Relaxed surfaces of Co3Si (P63/mmc)

Miller indices refer to the conventional cell with roughly a = 4.9 Å, c = 3.9 Å. A slab's termination, or an adsorbate's site, needn't be the most stable one. Unless it was free, the lattice is the bulk crystal's, which may come from another functional.

A (10-10) slab (18 Co and 6 Si atoms), relaxed in PBEsol:
24
Lattice="3.9039 0 0 0 4.8891 0 0 0 25.311" pbc="T T F"
Si 2.928 0 7.109
Co 2.928 2.445 7.141
Co 0.976 1.195 7.696
Co 0.976 3.694 7.696
Co 2.928 1.215 9.157
Co 2.928 3.674 9.157
Si 0.976 0 9.842
Co 0.976 2.445 9.795
Si 2.928 2.445 11.245
Co 2.928 0 11.274
Co 0.976 1.228 11.931
Co 0.976 3.661 11.931
Co 2.928 1.228 13.38
Co 2.928 3.661 13.38
Co 0.976 0 14.037
Si 0.976 2.445 14.066
Si 2.928 0 15.469
Co 2.928 2.445 15.517
Co 0.976 1.215 16.154
Co 0.976 3.674 16.154
Co 2.928 1.195 17.615
Co 2.928 3.694 17.615
Si 0.976 0 18.202
Co 0.976 2.445 18.17

A (0001) slab (18 Co and 6 Si atoms), relaxed in PBEsol:
24
Lattice="4.8891 0 0 -2.4446 4.2341 0 0 0 23.7797" pbc="T T F"
Co 0 1.418 7.049
Si 2.445 1.411 6.991
Co -1.217 3.525 7.049
Co 1.217 3.525 7.049
Co 1.223 0.706 8.958
Co 3.666 0.706 8.958
Si 0 2.823 8.972
Co 2.445 2.822 8.958
Co 0 1.406 10.906
Si 2.445 1.411 10.934
Co -1.227 3.531 10.906
Co 1.227 3.531 10.906
Si 0 2.823 12.845
Co 1.218 0.703 12.874
Co 3.671 0.703 12.874
Co 2.445 2.828 12.874
Co 0 1.412 14.822
Si 2.445 1.411 14.808
Co -1.222 3.528 14.822
Co 1.222 3.528 14.822
Co 1.228 0.709 16.73
Co 3.662 0.709 16.73
Co 2.445 2.817 16.73
Si 0 2.823 16.789

A (20-21) slab (36 Co and 12 Si atoms), relaxed in PBEsol:
48
Lattice="4.8891 0 0 2.4446 8.882 0 0 0 23.639" pbc="T T F"
Co 4.889 3.527 7.004
Si 2.445 3.638 7.075
Co 3.653 8.013 7.103
Co 6.125 8.013 7.103
Co 2.445 1.247 7.268
Si 4.889 1.163 7.329
Co 3.698 5.613 7.353
Co 6.08 5.613 7.353
Co 1.225 2.599 8.873
Co 3.664 2.599 8.873
Si 2.445 7.028 8.883
Co 4.889 7.015 8.874
Co 1.234 0.217 9.167
Co 3.655 0.217 9.167
Si 4.889 4.631 9.181
Co 2.445 4.673 9.202
Co 2.445 1.588 10.727
Si 4.889 1.604 10.734
Co 3.665 6.041 10.744
Co 6.113 6.041 10.744
Co 1.229 3.651 11.038
Co 3.661 3.651 11.038
Co 2.445 8.104 11.018
Si 4.889 8.096 11.049
Co 1.216 0.588 12.601
Co 3.673 0.588 12.601
Co 2.445 5.018 12.621
Si 4.889 5.026 12.59
Si 2.445 2.635 12.905
Co 4.889 2.652 12.912
Co 3.665 7.081 12.895
Co 6.113 7.081 12.895
Co 2.445 8.449 14.436
Co 1.211 4.023 14.472
Co 3.678 4.023 14.472
Si 4.889 8.491 14.458
Co 1.219 1.641 14.766
Co 3.67 1.641 14.766
Si 2.445 6.094 14.756
Co 4.889 6.107 14.765
Si 2.445 3.077 16.31
Co 3.698 7.509 16.286
Co 6.08 7.509 16.286
Co 4.889 2.993 16.371
Co 3.653 5.109 16.536
Co 6.125 5.109 16.536
Si 4.889 0.602 16.564
Co 2.445 0.713 16.635

A (30-31) slab (48 Co and 16 Si atoms), relaxed in PBEsol:
64
Lattice="4.8891 0 0 2.4446 12.4536 0 0 0 23.9747" pbc="T T F"
Co 2.445 1.657 7.107
Si 4.889 1.741 7.101
Co 3.615 12.102 7.121
Co 6.163 12.102 7.121
Co 4.889 7.649 7.69
Co 3.703 9.778 7.734
Co 6.075 9.778 7.734
Si 2.445 7.811 7.751
Co 1.225 3.377 8.289
Co 3.664 3.377 8.289
Si 4.889 5.385 8.34
Co 2.445 5.52 8.272
Co 1.219 1.04 9.03
Co 3.67 1.04 9.03
Si 2.445 11.406 9.037
Co 4.889 11.398 9
Co 3.669 7.058 9.692
Co 6.109 7.058 9.692
Co 2.445 9.139 9.715
Si 4.889 9.098 9.685
Co 2.445 2.682 10.28
Si 4.889 2.682 10.297
Co 1.227 4.753 10.295
Co 3.662 4.753 10.295
Co 4.889 0.343 10.998
Si 2.445 0.356 10.991
Co 3.673 10.732 11
Co 6.105 10.732 11
Co 2.445 6.328 11.68
Si 4.889 6.336 11.678
Co 3.664 8.407 11.688
Co 6.115 8.407 11.688
Co 1.219 1.959 12.287
Co 3.67 1.959 12.287
Si 2.445 4.031 12.297
Co 4.889 4.038 12.295
Co 2.445 10.024 12.976
Si 4.889 10.01 12.984
Co 3.673 12.088 12.974
Co 6.105 12.088 12.974
Co 1.217 5.614 13.68
Co 3.672 5.614 13.68
Si 2.445 7.685 13.677
Co 4.889 7.685 13.694
Co 4.889 1.227 14.26
Si 2.445 1.268 14.29
Co 1.225 3.309 14.282
Co 3.664 3.309 14.282
Co 3.664 9.326 14.945
Co 6.114 9.326 14.945
Si 2.445 11.414 14.938
Co 4.889 11.422 14.975
Si 2.445 4.982 15.635
Co 4.889 4.847 15.703
Co 3.67 6.989 15.686
Co 6.109 6.989 15.686
Co 1.259 0.589 16.24
Co 3.63 0.589 16.24
Si 4.889 2.556 16.224
Co 2.445 2.717 16.285
Si 2.445 8.626 16.874
Co 4.889 8.709 16.867
Co 3.615 10.718 16.854
Co 6.163 10.718 16.854
